Relaxed structures from a DFT study of an O vacancy near the interface of amorphous SiO2 on amorphous InGaZnO4

They can include metastable forms and reference structures, such as a clean host or a free molecule. Learned potentials proposed many of the starting structures, and made any amorphous part.

A periodic cell (Ga20In20O149Si35Zn20, charge +2), relaxed in r2SCAN:
244
Lattice="11 0 0 0 11 0 0 0 26.3236" pbc="T T T"
Si 9.33 10.071 0.117
O 7.634 9.961 0.211
O 4.689 10.24 0.187
O 6.731 1.872 0.391
O 9.802 0.521 0.522
Zn 8.858 2.111 0.507
O 1.557 7.432 0.518
O 4.658 3.718 0.58
Zn 0.461 5.749 0.577
Ga 6.263 0.141 0.706
O 2.129 2.486 0.745
O 2.01 10.379 0.809
In 5.413 5.767 0.927
O 9.557 5.971 1.004
O 6.664 7.43 1.157
O 10.013 8.998 1.155
In 8.654 7.538 1.885
Ga 0.888 8.72 1.852
Zn 2.987 3.867 1.964
O 9.092 3.194 2.098
In 1.764 0.98 2.171
O 1.054 4.719 2.227
O 6.002 10.86 2.488
Zn 4.521 9.433 2.572
O 4.283 5.405 2.679
O 2.638 8.466 2.819
Ga 10.671 3.615 2.881
O 10.918 7.47 3.073
O 0.649 10.259 3.147
O 6.022 2.877 3.217
Zn 7.854 2.452 3.29
O 3.415 10.955 3.308
O 0.46 2.05 3.462
O 3.136 2.57 3.465
O 8.143 8.591 3.629
Zn 3.627 7.01 3.692
Ga 5.518 4.534 3.813
Zn 7.356 10.315 3.788
In 4.944 1.258 3.939
Zn 0.74 5.906 3.897
O 6.978 5.638 3.96
O 5.091 8.283 4.149
Ga 2.173 9.836 4.128
O 8.51 0.871 4.219
O 10.276 4.505 4.516
In 10.562 0.622 4.721
Zn 6.799 7.468 4.774
In 9.924 8.198 4.755
O 2.378 6.143 4.93
Ga 2.461 2.189 5.14
O 6.11 10.966 5.237
O 1.655 0.557 5.441
O 4.706 4.573 5.469
In 8.331 4.962 5.45
O 2.659 9.01 5.675
O 7.191 3.2 5.771
O 8.543 7.016 5.833
Zn 4.946 9.408 5.846
O 10.588 9.827 5.774
O 4.186 1.877 5.91
O 0.172 7.026 6.08
Ga 3.062 4.924 6.229
In 7.687 1.171 6.274
O 1.733 3.527 6.283
Zn 10.709 3.658 6.367
O 9.864 1.836 6.506
Ga 1.89 7.51 6.462
Ga 5.601 3.558 6.796
O 6.117 8.068 6.802
In 1.951 10.415 7.245
O 9.427 4.846 7.301
O 3.094 6.386 7.403
O 8.141 10.476 7.371
Ga 9.956 6.647 7.457
Ga 4.408 1.005 7.601
Zn 9.957 9.737 7.595
O 4.215 10.17 7.559
O 6.253 5.195 7.679
O 6.077 1.891 7.776
O 3.823 3.849 7.847
Zn 5.032 6.803 7.805
Ga 7.412 8.838 7.86
O 1.593 8.533 8.128
O 2.612 1.23 8.156
Zn 10.484 1.501 8.316
Ga 2.181 2.986 8.341
O 9.098 8.09 8.297
O 0.265 10.811 8.52
O 0.345 3.19 8.732
O 0.316 6.111 8.755
Ga 7.108 4.938 9.242
In 2.174 6.955 9.428
O 4.32 7.591 9.489
O 6.737 9.274 9.546
Ga 10.57 4.669 9.6
O 4.744 0.725 9.73
Ga 6.294 1.68 9.732
Zn 4.388 4.145 9.735
In 4.635 9.6 9.713
O 6.186 3.519 9.989
O 8.758 4.857 10.061
Zn 0.825 9.628 10.088
O 7.926 1.11 10.23
O 2.818 3.026 10.184
O 3.398 5.591 10.618
O 6.49 6.202 10.584
In 8.234 10.056 10.723
O 2.75 10.08 10.754
In 2.978 1.11 10.96
O 10.252 10.419 10.962
O 1.329 7.992 11.116
O 0.388 4.978 11.279
Ga 4.812 6.739 11.255
Zn 2.19 4.279 11.511
O 9.849 2.506 11.555
Ga 8.069 5.88 11.557
O 9.108 7.299 11.774
Ga 10.601 0.883 12.042
O 5.967 1.831 11.975
In 7.877 2.598 11.964
O 4.772 8.506 12.02
O 1.276 1.609 12.097
In 0.154 6.895 12.442
Zn 10.675 3.838 12.726
O 7.567 4.543 12.687
O 7.54 9.697 12.653
In 2.713 8.926 12.761
O 3.666 1.055 12.974
O 4.593 5.752 13.03
Si 5.209 1.413 13.357
O 2.449 4.178 13.42
O 2.201 6.862 13.402
Zn 8.597 8.221 13.43
Ga 5.771 9.207 13.518
O 9.925 0.026 13.586
O 10.211 5.487 13.701
O 10.475 8.402 13.819
O 1.414 10.192 13.791
O 5.927 0.075 13.944
Si 3.143 5.617 13.868
In 2.01 2.028 14.049
In 5.984 4.427 14.041
Zn 7.908 0.162 14.083
O 8.275 2.083 14.095
O 10.92 2.671 14.242
Si 10.911 9.89 14.279
O 5.192 2.636 14.384
O 6.878 7.903 14.374
O 4.108 9.137 14.53
Si 9.52 2.563 15.07
Si 9.809 5.475 15.279
O 3.532 5.569 15.433
O 9.115 4.045 15.601
O 6.412 5.517 15.612
O 8.776 6.696 15.591
Si 7.154 6.91 15.678
O 10.498 10.04 15.848
O 2.229 2.035 16.005
O 0.164 5.638 16.125
Si 4.06 9.611 16.112
O 9.747 1.553 16.305
O 5.419 10.431 16.396
O 7.947 10.744 16.422
O 2.783 10.512 16.49
Si 9.556 0.006 16.736
O 4.505 3.668 16.961
Si 3.713 5.069 16.983
O 6.675 7.636 17.028
O 4.127 8.35 17.107
Si 2.51 0.979 17.168
Si 6.557 0.106 17.281
O 6.324 1.708 17.356
O 2.222 4.936 17.614
Si 0.699 5.49 17.636
Si 5.008 2.49 17.937
O 4.627 6.034 17.918
Si 5.282 7.505 17.873
O 3.811 1.404 18.057
O 1.256 0.892 18.178
O 0.668 6.978 18.277
O 9.89 10.761 18.279
O 10.702 4.525 18.477
O 6.58 10.508 18.782
Si 10.946 0.709 19.09
O 10.115 2.076 19.305
O 5.736 8.064 19.331
O 5.408 3.116 19.378
O 2.67 8.078 19.634
Si 1.212 7.375 19.735
Si 10.409 3.585 19.763
Si 5.914 9.578 19.932
O 4.389 9.961 20.346
O 3.18 4.044 20.396
O 0.355 0.052 20.492
O 0.221 8.414 20.48
Si 4.757 3.862 20.645
O 1.362 6.025 20.602
O 0.723 3.495 20.686
O 9.177 4.148 20.68
O 5.332 5.363 20.882
Si 3.386 8.816 20.894
Si 1.832 4.568 21.091
Si 0.663 9.723 21.344
O 6.752 9.708 21.298
O 2.229 9.568 21.736
O 4.1 7.653 21.788
O 4.995 2.997 21.99
Si 5.062 6.391 22.101
Si 8.865 3.967 22.258
O 7.573 3.039 22.505
O 6.516 6.962 22.474
O 1.99 4.663 22.689
O 10.865 9.813 22.725
O 6.107 0.827 22.844
Si 6.777 10.355 22.802
O 8.943 8.035 22.863
Si 6.143 2.425 22.966
O 10.203 3.409 22.976
O 8.586 5.397 23.037
O 8.359 10.602 23.107
Si 7.907 6.872 23.24
O 4.426 5.53 23.355
Si 9.469 9.479 23.413
Si 2.972 5.013 23.902
O 6.096 9.411 23.909
O 5.797 2.872 24.496
Si 10.594 3.404 24.548
O 2.392 6.291 24.732
O 0.75 2.306 24.817
O 2.994 3.651 24.809
O 7.638 6.913 24.854
O 9.719 9.45 25.002
O 2.83 9.042 25.092
O 2.997 0.881 25.179
O 10.924 4.881 25.181
O 9.138 3.13 25.264
Si 2.25 2.335 25.441
In 8.726 5.223 25.624
In 6.222 8.399 25.642
Si 2.763 7.524 25.712
Si 3.112 10.423 25.928
Si 5.954 3.193 26.069
O 4.319 7.253 26.206
O 6.889 4.524 26.311

A periodic cell (Ga20In20O149Si35Zn20, charge +2), relaxed in r2SCAN:
244
Lattice="11 0 0 0 11 0 0 0 26.3236" pbc="T T T"
O 6.858 4.555 0.017
Si 9.295 10.09 0.106
O 7.599 9.981 0.189
O 4.668 10.287 0.173
O 6.708 1.902 0.417
O 9.758 0.545 0.498
Zn 8.842 2.145 0.51
O 1.514 7.476 0.515
O 4.623 3.744 0.589
Zn 0.431 5.79 0.552
Ga 6.243 0.166 0.714
O 2.092 2.524 0.759
In 5.364 5.811 0.899
O 1.999 10.418 0.859
O 9.529 6.033 0.992
O 6.598 7.49 1.151
O 9.972 9.04 1.179
In 8.59 7.566 1.886
Ga 0.863 8.752 1.856
Zn 2.997 3.877 1.968
O 9.089 3.277 2.072
In 1.833 1.023 2.225
O 1.06 4.769 2.207
O 6.024 10.854 2.502
Zn 4.59 9.417 2.626
O 4.274 5.434 2.671
Ga 10.687 3.652 2.84
O 2.68 8.454 2.795
O 10.93 7.531 3.108
O 5.994 2.889 3.2
O 0.661 10.251 3.238
Zn 7.84 2.533 3.257
O 0.435 2.072 3.417
O 3.128 2.52 3.444
O 3.458 10.934 3.367
Zn 3.659 7.016 3.73
O 8.119 8.572 3.654
Ga 5.537 4.567 3.775
Zn 7.45 10.353 3.759
O 6.985 5.708 3.9
Zn 0.803 5.966 3.851
In 4.982 1.249 3.997
Ga 2.229 9.774 4.102
O 8.537 0.967 4.156
O 5.097 8.29 4.243
O 10.296 4.584 4.474
In 10.586 0.665 4.711
In 9.925 8.275 4.78
Zn 6.822 7.49 4.854
O 2.379 6.213 4.955
Ga 2.479 2.211 5.168
In 8.354 4.979 5.335
O 6.234 10.943 5.251
O 4.744 4.594 5.422
O 1.583 0.628 5.552
O 7.263 3.231 5.679
O 2.597 9.068 5.71
O 9.87 10.045 5.8
O 4.161 1.799 5.931
O 8.62 6.963 5.877
Zn 5.045 9.41 5.916
O 1.738 3.637 6.091
O 0.183 7.208 6.132
In 7.781 1.187 6.203
Zn 10.794 3.722 6.226
Ga 3.1 4.954 6.238
O 9.927 1.95 6.526
Ga 1.939 7.542 6.511
Ga 5.635 3.585 6.766
O 6.24 8.093 6.901
O 9.364 4.785 7.349
In 2.132 10.496 7.304
O 3.171 6.446 7.396
Ga 9.949 6.745 7.464
O 4.274 10.18 7.549
O 6.173 1.894 7.6
Ga 4.546 1 7.694
O 3.94 3.95 7.734
O 6.464 5.076 7.678
Zn 9.911 10.018 7.738
O 7.904 10.854 7.936
Zn 5.243 6.644 7.964
Ga 7.435 8.915 8.033
Zn 10.96 1.761 8.169
O 1.673 8.627 8.213
O 9.171 8.275 8.256
O 2.81 1.323 8.427
O 0.396 10.972 8.421
Ga 7.888 4.403 8.613
Ga 2.635 3.153 8.69
O 0.341 6.221 8.695
O 0.772 3.36 8.855
Ga 6.962 1.06 9.309
In 2.284 6.991 9.418
O 4.452 7.542 9.497
O 5.153 0.607 9.661
O 7.176 3.002 9.687
Ga 10.797 4.776 9.655
O 6.878 8.982 9.776
O 8.962 5.075 9.945
In 4.817 9.516 9.889
Zn 0.983 9.598 9.996
O 3.489 3.107 10.388
Zn 5.386 3.746 10.537
O 6.18 5.601 10.7
O 3.232 5.714 10.723
O 2.91 10.074 10.747
O 7.829 0.552 10.846
O 10.367 10.283 10.782
In 3.162 1.098 10.886
O 1.396 8.019 11.141
In 8.462 9.48 11.074
O 9.881 2.497 11.294
O 0.528 4.98 11.327
Ga 4.738 6.619 11.316
Ga 7.928 5.781 11.371
Zn 2.374 4.25 11.577
Ga 10.643 0.855 11.744
O 8.868 7.3 11.746
In 7.897 2.459 11.811
O 1.331 1.606 11.858
O 4.823 8.42 12.031
O 5.783 2.477 12.085
In 0.271 6.868 12.443
Zn 10.561 3.829 12.586
O 7.779 4.458 12.641
In 2.747 8.907 12.761
O 3.646 1.175 12.95
O 7.659 9.44 13.013
O 4.607 5.611 13.099
O 9.97 0.047 13.325
Si 5.172 1.55 13.352
O 2.259 6.846 13.444
O 5.953 0.135 13.482
O 2.433 4.144 13.498
Ga 5.806 9.141 13.538
O 10.253 5.501 13.65
Zn 8.59 7.846 13.691
O 10.486 8.4 13.666
O 1.425 10.215 13.727
Zn 7.918 0.143 13.931
In 1.925 1.98 13.945
Si 3.16 5.566 13.935
O 8.26 2.039 14.005
In 6.12 4.267 13.962
O 10.88 2.658 14.08
Si 10.885 9.913 14.098
O 6.624 7.657 14.431
O 4.125 9.205 14.485
O 5.253 2.543 14.593
Si 9.513 2.527 14.954
Si 9.804 5.434 15.207
O 8.7 6.643 15.434
O 9.118 4.005 15.502
O 3.478 5.622 15.511
O 10.38 10.039 15.649
O 6.444 5.255 15.656
Si 7.038 6.712 15.695
O 2.172 1.976 15.916
O 0.092 5.652 16.128
Si 4.097 9.671 16.067
O 9.782 1.546 16.199
O 5.428 10.583 16.208
O 7.922 10.791 16.396
O 2.778 10.482 16.487
Si 9.538 0.007 16.631
O 4.425 3.699 17.038
Si 3.631 5.087 17.038
Si 2.493 0.973 17.111
O 6.709 7.41 17.102
O 4.28 8.438 17.079
Si 6.53 0.17 17.22
O 6.324 1.765 17.387
O 2.13 4.928 17.647
Si 0.615 5.491 17.644
Si 4.975 2.501 17.949
Si 5.293 7.484 17.905
O 3.803 1.385 17.995
O 4.502 6.084 17.98
O 1.263 0.918 18.157
O 9.93 10.742 18.158
O 0.582 6.982 18.278
O 10.606 4.528 18.471
O 6.476 10.488 18.686
Si 10.932 0.7 19.021
O 10.08 2.056 19.256
O 5.353 3.079 19.419
O 5.735 8.063 19.357
O 2.602 8.096 19.604
Si 10.342 3.563 19.744
Si 1.153 7.375 19.726
Si 5.865 9.602 19.898
O 4.335 9.965 20.312
O 0.296 0.03 20.432
O 3.119 4.015 20.416
O 0.161 8.396 20.494
O 1.33 6.023 20.585
O 0.653 3.5 20.675
Si 4.697 3.851 20.665
O 9.106 4.106 20.669
O 5.263 5.359 20.878
Si 3.326 8.828 20.863
Si 1.77 4.562 21.087
Si 0.605 9.727 21.321
O 6.712 9.794 21.255
O 2.174 9.582 21.711
O 4.04 7.665 21.758
O 4.938 3.016 22.029
Si 5.002 6.407 22.081
Si 8.812 3.971 22.253
O 6.461 6.975 22.447
O 7.524 3.046 22.526
O 1.922 4.678 22.69
O 10.807 9.84 22.703
Si 6.727 10.379 22.784
O 6.053 0.845 22.882
O 8.888 8.05 22.86
Si 6.093 2.443 22.992
O 10.156 3.43 22.974
O 8.535 5.414 23.011
O 8.305 10.613 23.12
Si 7.848 6.884 23.22
O 4.361 5.565 23.348
Si 9.422 9.492 23.408
Si 2.908 5.049 23.896
O 6.038 9.401 23.858
O 5.761 2.9 24.523
Si 10.548 3.438 24.545
O 2.328 6.339 24.718
O 0.704 2.346 24.831
O 2.94 3.701 24.824
O 7.571 6.921 24.837
O 9.691 9.451 25
O 2.779 9.095 25.109
O 2.947 0.92 25.2
O 10.875 4.92 25.171
O 9.093 3.17 25.265
Si 2.204 2.378 25.456
In 8.685 5.26 25.624
In 6.172 8.438 25.616
Si 2.714 7.567 25.7
Si 3.081 10.467 25.951
Si 5.927 3.219 26.093
O 4.273 7.285 26.175

A periodic cell (Ga20In20O149Si35Zn20), relaxed in r2SCAN:
244
Lattice="11 0 0 0 11 0 0 0 26.3236" pbc="T T T"
O 4.753 10.297 0.049
Si 9.325 10.056 0.103
O 7.632 9.975 0.162
O 9.803 0.524 0.423
O 6.759 1.896 0.39
Zn 8.885 2.125 0.535
O 1.541 7.473 0.5
O 4.661 3.72 0.577
Zn 0.463 5.77 0.583
Ga 6.286 0.163 0.696
O 2.147 2.507 0.736
O 2.104 10.436 0.807
In 5.404 5.797 0.922
O 9.561 6.005 0.989
O 6.653 7.466 1.143
O 9.99 9.017 1.185
In 8.638 7.529 1.928
Ga 0.895 8.702 1.9
Zn 3.008 3.87 1.98
O 9.111 3.223 2.11
In 1.879 0.991 2.203
O 1.08 4.731 2.207
O 6.05 10.815 2.464
O 4.292 5.395 2.666
Zn 4.61 9.38 2.65
O 2.68 8.443 2.812
Ga 10.722 3.597 2.866
O 10.939 7.458 3.088
O 6.058 2.86 3.189
O 0.718 10.242 3.152
Zn 7.9 2.434 3.324
O 3.502 10.917 3.332
O 0.48 2.018 3.401
O 3.175 2.527 3.462
Zn 3.668 6.994 3.714
O 8.163 8.53 3.7
Ga 5.557 4.525 3.776
Zn 7.414 10.275 3.776
O 7.017 5.645 3.899
Zn 0.796 5.902 3.905
In 5.022 1.229 3.963
Ga 2.242 9.81 4.134
O 8.579 0.829 4.19
O 5.134 8.233 4.198
O 10.365 4.487 4.527
In 10.644 0.604 4.716
In 9.965 8.164 4.809
O 2.421 6.148 4.933
Zn 6.833 7.414 4.869
Ga 2.562 2.198 5.189
O 6.176 10.901 5.228
In 8.39 4.893 5.332
O 1.74 0.561 5.449
O 4.761 4.564 5.436
O 7.257 3.142 5.739
O 2.696 8.992 5.689
O 10.574 9.828 5.802
O 4.295 1.89 5.944
O 8.628 6.899 5.887
Zn 5.01 9.351 5.901
O 0.218 6.968 6.107
In 7.785 1.097 6.24
Ga 3.142 4.947 6.234
O 1.848 3.555 6.277
Zn 10.832 3.634 6.333
O 9.975 1.843 6.489
Ga 1.938 7.492 6.493
Ga 5.634 3.505 6.754
O 6.201 8.005 6.843
In 2.054 10.417 7.263
O 9.331 4.716 7.372
O 3.187 6.386 7.404
Ga 9.979 6.62 7.484
O 8.155 10.506 7.528
Ga 4.496 0.969 7.65
O 4.273 10.144 7.583
O 6.215 1.74 7.711
O 6.404 5.066 7.681
Zn 10 9.795 7.66
O 4.048 3.876 7.927
Ga 7.47 8.81 7.919
Zn 5.207 6.687 7.96
O 1.633 8.53 8.143
O 2.73 1.267 8.219
Zn 10.732 1.586 8.269
O 9.177 8.095 8.317
Ga 2.465 3.053 8.53
O 0.379 10.85 8.498
Ga 7.837 4.434 8.625
O 0.369 6.088 8.719
O 0.598 3.236 8.809
In 2.246 6.931 9.416
Ga 6.608 1.395 9.546
O 4.347 7.598 9.496
O 6.807 9.086 9.632
Ga 10.754 4.668 9.686
O 4.92 0.684 9.774
O 6.844 3.256 9.792
In 4.724 9.571 9.793
Zn 4.938 4.236 9.85
O 8.931 5.01 9.993
Zn 0.932 9.626 10.043
O 3.224 3.059 10.295
O 3.409 5.594 10.613
O 6.2 5.864 10.607
O 7.764 0.719 10.749
O 2.816 10.102 10.788
In 8.374 9.597 10.897
O 10.315 10.332 10.885
In 3.098 1.127 10.997
O 1.355 7.987 11.099
O 0.526 4.985 11.336
Ga 7.894 5.862 11.341
Ga 4.744 6.726 11.33
O 9.805 2.541 11.389
Zn 2.36 4.26 11.551
O 8.921 7.333 11.714
Ga 10.578 0.903 11.833
In 7.796 2.656 11.822
O 1.264 1.634 11.983
O 4.764 8.502 12.038
O 5.748 2.465 12.235
In 0.128 6.912 12.38
Zn 10.596 3.845 12.636
O 7.674 4.605 12.672
In 2.687 8.929 12.751
O 7.577 9.516 12.833
O 3.608 1.147 13.058
O 4.541 5.728 13.108
O 9.932 0.083 13.428
O 2.168 6.881 13.424
Si 5.131 1.563 13.473
O 2.419 4.182 13.488
Ga 5.757 9.216 13.523
Zn 8.519 7.956 13.598
O 5.927 0.153 13.652
O 10.229 5.511 13.664
O 10.416 8.418 13.716
Zn 7.911 0.207 13.783
O 1.379 10.195 13.772
In 5.973 4.279 13.896
Si 3.092 5.631 13.925
In 1.907 2.044 14.011
O 8.226 2.102 14.017
O 10.857 2.7 14.165
Si 10.845 9.917 14.158
O 6.658 7.789 14.422
O 4.08 9.215 14.509
O 5.139 2.582 14.703
Si 9.462 2.562 14.992
Si 9.756 5.465 15.209
O 8.659 6.666 15.44
O 3.403 5.655 15.512
O 9.079 4.04 15.552
O 6.346 5.336 15.558
Si 7.006 6.76 15.647
O 10.38 10.05 15.722
O 2.119 2.028 15.989
O 0.047 5.691 16.139
Si 4.054 9.686 16.079
O 9.713 1.565 16.237
O 5.384 10.582 16.272
O 2.747 10.52 16.505
O 7.898 10.769 16.458
Si 9.502 0.021 16.665
Si 3.594 5.113 17.029
Si 2.474 1.001 17.149
O 4.398 3.732 17.055
O 6.655 7.435 17.068
O 4.21 8.451 17.097
Si 6.51 0.18 17.24
O 6.31 1.78 17.379
Si 0.586 5.514 17.64
O 2.098 4.941 17.653
Si 4.967 2.524 17.938
Si 5.254 7.504 17.887
O 3.793 1.412 18.019
O 4.464 6.105 17.98
O 1.266 0.92 18.22
O 9.912 10.764 18.196
O 0.577 7.002 18.289
O 10.587 4.553 18.483
O 6.464 10.532 18.724
Si 10.918 0.709 19.055
O 10.077 2.072 19.285
O 5.72 8.081 19.337
O 5.373 3.094 19.407
O 2.611 8.117 19.609
Si 1.167 7.387 19.728
Si 10.345 3.583 19.754
Si 5.869 9.608 19.906
O 4.348 9.975 20.348
O 3.133 4.001 20.412
O 0.275 0.037 20.471
O 0.174 8.401 20.505
O 1.362 6.033 20.58
O 0.665 3.521 20.672
Si 4.714 3.849 20.658
O 9.115 4.121 20.684
O 5.266 5.362 20.862
Si 3.338 8.833 20.877
Si 1.792 4.57 21.084
O 6.742 9.769 21.248
Si 0.613 9.728 21.34
O 2.184 9.589 21.719
O 4.053 7.66 21.757
O 4.971 3.005 22.012
Si 5.022 6.404 22.075
Si 8.831 3.962 22.269
O 6.489 6.959 22.417
O 7.55 3.023 22.523
O 1.951 4.688 22.681
O 10.832 9.819 22.729
O 8.909 8.031 22.833
Si 6.758 10.354 22.779
O 6.08 0.823 22.857
Si 6.115 2.421 22.985
O 10.178 3.422 22.979
O 8.546 5.402 23.016
O 8.336 10.594 23.114
Si 7.862 6.876 23.218
O 4.391 5.556 23.334
Si 9.439 9.461 23.417
O 6.082 9.358 23.834
Si 2.935 5.056 23.894
O 5.779 2.871 24.509
Si 10.585 3.437 24.552
O 2.364 6.355 24.694
O 0.75 2.348 24.809
O 2.975 3.707 24.808
O 7.59 6.92 24.826
O 9.704 9.385 25
O 2.999 0.929 25.128
O 2.829 9.087 25.07
O 10.918 4.922 25.158
O 9.141 3.162 25.283
Si 2.252 2.372 25.439
In 8.715 5.259 25.627
In 6.192 8.442 25.636
Si 2.747 7.572 25.697
Si 3.151 10.476 25.892
Si 5.961 3.206 26.081
O 4.301 7.275 26.18
O 6.88 4.552 26.292

A periodic cell (Ga20In20O149Si35Zn20), relaxed in r2SCAN:
244
Lattice="11 0 0 0 11 0 0 0 26.3236" pbc="T T T"
O 4.757 10.311 0.043
Si 9.323 10.091 0.099
O 7.63 9.989 0.177
O 9.777 0.565 0.412
O 6.729 1.913 0.411
O 1.566 7.497 0.531
Zn 8.862 2.163 0.602
O 4.647 3.779 0.567
Zn 0.48 5.797 0.575
Ga 6.279 0.176 0.703
O 2.172 2.525 0.725
O 2.111 10.447 0.817
In 5.428 5.814 0.948
O 9.578 6.04 0.989
O 6.688 7.47 1.155
O 10.012 9.059 1.174
In 8.68 7.572 1.932
Ga 0.922 8.75 1.91
Zn 3.013 3.91 1.976
In 1.889 1.03 2.196
O 9.069 3.283 2.15
O 1.094 4.776 2.196
O 6.033 10.81 2.467
O 4.335 5.434 2.701
Zn 4.599 9.407 2.708
Ga 10.703 3.671 2.859
O 2.708 8.491 2.851
O 6.016 2.902 3.147
O 10.944 7.518 3.1
O 0.727 10.28 3.151
O 0.449 2.061 3.309
O 3.506 10.964 3.339
O 3.165 2.565 3.434
Zn 7.876 2.558 3.436
Zn 3.675 7.02 3.743
O 8.169 8.574 3.678
Ga 5.583 4.552 3.831
Zn 7.408 10.308 3.788
Zn 0.798 5.955 3.928
In 5.047 1.252 3.956
O 7.056 5.652 3.961
O 8.551 0.86 4.148
Ga 2.237 9.885 4.168
O 5.147 8.252 4.261
O 10.37 4.573 4.492
In 10.63 0.694 4.669
In 9.968 8.259 4.813
O 2.43 6.189 4.939
Zn 6.853 7.433 4.894
Ga 2.598 2.255 5.169
O 6.181 10.92 5.242
O 1.74 0.632 5.393
O 4.806 4.642 5.5
In 8.415 4.97 5.465
O 7.268 3.16 5.579
O 2.641 9.089 5.739
O 10.527 9.942 5.801
O 4.322 1.929 5.892
O 8.614 7.022 5.88
Zn 5.021 9.307 5.968
O 0.213 7.115 6.118
In 7.827 1.182 6.226
O 1.908 3.604 6.241
O 9.989 1.94 6.312
Zn 10.92 3.697 6.335
Ga 3.17 5.031 6.281
Ga 1.911 7.599 6.543
Ga 5.699 3.561 6.792
O 6.222 7.931 6.945
O 9.585 4.867 7.257
In 1.903 10.586 7.27
O 2.968 6.407 7.462
Ga 10.018 6.723 7.516
O 8.102 10.583 7.513
Ga 4.525 0.969 7.563
O 4.289 10.156 7.562
O 6.204 1.786 7.687
O 6.742 4.861 7.713
Zn 9.986 9.983 7.693
O 4.072 3.932 7.936
Ga 7.499 8.868 7.88
O 2.791 1.307 8.143
O 1.604 8.715 8.225
O 9.218 8.227 8.3
Zn 10.159 1.868 8.369
Zn 5.781 6.562 8.399
O 0.242 0.185 8.475
Ga 2.455 3.064 8.497
Ga 8.154 3.79 8.599
O 0.627 3.34 8.718
O 0.34 6.282 8.835
In 2.293 6.969 9.424
Ga 6.611 1.362 9.536
O 4.38 7.572 9.477
Ga 10.796 4.738 9.629
O 6.808 9.054 9.596
In 4.704 9.56 9.706
O 4.928 0.651 9.765
O 6.697 3.195 9.93
Zn 4.918 4.127 9.868
O 8.96 4.902 9.914
Zn 0.926 9.627 9.979
O 3.192 3.017 10.278
O 6.232 5.98 10.44
O 3.446 5.555 10.602
O 2.817 10.09 10.749
O 7.74 0.648 10.757
In 8.376 9.53 10.873
O 10.324 10.257 10.858
In 3.125 1.098 11.009
O 1.392 7.981 11.118
Ga 7.922 5.788 11.193
O 0.537 4.952 11.32
Ga 4.756 6.699 11.332
O 9.78 2.465 11.408
Zn 2.363 4.242 11.534
O 8.925 7.274 11.642
Ga 10.582 0.84 11.799
In 7.765 2.605 11.818
O 1.267 1.573 11.972
O 4.748 8.462 12.043
O 5.729 2.432 12.326
In 0.142 6.872 12.351
Zn 10.577 3.801 12.588
O 7.615 4.598 12.575
In 2.685 8.899 12.736
O 7.567 9.45 12.801
O 3.602 1.081 13.084
O 4.569 5.682 13.084
O 9.923 0.026 13.395
O 2.185 6.832 13.409
Si 5.117 1.5 13.538
O 2.452 4.135 13.469
Zn 8.498 7.865 13.535
Ga 5.751 9.167 13.517
O 10.223 5.468 13.632
O 5.934 0.095 13.67
Zn 7.915 0.159 13.726
O 10.392 8.361 13.682
O 1.362 10.132 13.767
In 5.975 4.197 13.889
Si 3.115 5.589 13.905
In 1.893 2.01 13.998
O 8.216 2.061 14.002
O 10.854 2.671 14.138
Si 10.824 9.856 14.135
O 6.646 7.735 14.399
O 4.076 9.187 14.51
O 5.122 2.516 14.77
Si 9.462 2.522 14.965
Si 9.753 5.424 15.179
O 8.654 6.622 15.408
O 9.073 4 15.523
O 6.354 5.279 15.535
O 3.424 5.618 15.493
Si 7.002 6.708 15.623
O 10.347 9.996 15.696
O 2.11 2.003 15.977
O 0.036 5.649 16.12
Si 4.05 9.667 16.076
O 9.722 1.524 16.207
O 5.37 10.577 16.278
O 2.737 10.495 16.502
O 7.888 10.747 16.463
Si 9.495 10.984 16.646
Si 3.593 5.094 17.02
O 6.653 7.386 17.046
Si 2.469 0.98 17.139
O 4.392 3.714 17.07
O 4.218 8.435 17.096
Si 6.504 0.166 17.241
O 6.311 1.765 17.397
O 2.093 4.934 17.636
Si 0.575 5.491 17.624
Si 4.96 2.502 17.944
Si 5.261 7.48 17.876
O 3.787 1.389 18.012
O 4.458 6.088 17.973
O 1.264 0.909 18.215
O 9.918 10.743 18.177
O 0.551 6.983 18.267
O 10.589 4.529 18.484
O 6.464 10.514 18.725
Si 10.913 0.693 19.041
O 10.073 2.056 19.282
O 5.733 8.059 19.325
O 5.349 3.066 19.422
O 2.588 8.092 19.588
Si 1.139 7.371 19.706
Si 10.343 3.565 19.758
Si 5.859 9.588 19.896
O 4.329 9.949 20.314
O 3.124 4.011 20.438
O 0.265 0.023 20.46
O 0.152 8.39 20.484
O 1.326 6.021 20.564
O 0.658 3.506 20.687
Si 4.705 3.836 20.668
O 9.114 4.104 20.692
Si 3.321 8.809 20.849
O 5.279 5.344 20.865
Si 1.773 4.573 21.094
Si 0.6 9.712 21.323
O 6.708 9.764 21.254
O 4.045 7.643 21.731
O 2.172 9.564 21.7
O 4.958 2.998 22.028
Si 5.019 6.397 22.064
Si 8.822 3.957 22.276
O 6.479 6.96 22.42
O 7.54 3.02 22.532
O 1.924 4.728 22.691
O 10.828 9.804 22.719
O 8.9 8.029 22.843
Si 6.747 10.354 22.78
O 6.069 0.822 22.884
Si 6.107 2.422 23
O 10.161 3.418 23.003
O 8.536 5.4 23.017
O 8.331 10.597 23.087
Si 7.853 6.873 23.222
O 4.381 5.561 23.329
Si 9.431 9.467 23.408
O 6.094 9.354 23.847
Si 2.93 5.061 23.896
O 5.778 2.89 24.522
Si 10.574 3.441 24.575
O 2.382 6.343 24.743
O 0.742 2.353 24.823
O 2.978 3.694 24.78
O 7.582 6.917 24.831
O 9.69 9.416 24.994
O 2.99 0.927 25.123
O 2.837 9.087 25.081
O 10.916 4.932 25.167
O 9.138 3.175 25.324
Si 2.252 2.375 25.43
In 8.718 5.272 25.643
Si 2.768 7.58 25.722
In 6.208 8.451 25.651
Si 3.155 10.481 25.895
Si 5.951 3.229 26.094
O 4.322 7.295 26.21
O 6.888 4.56 26.32
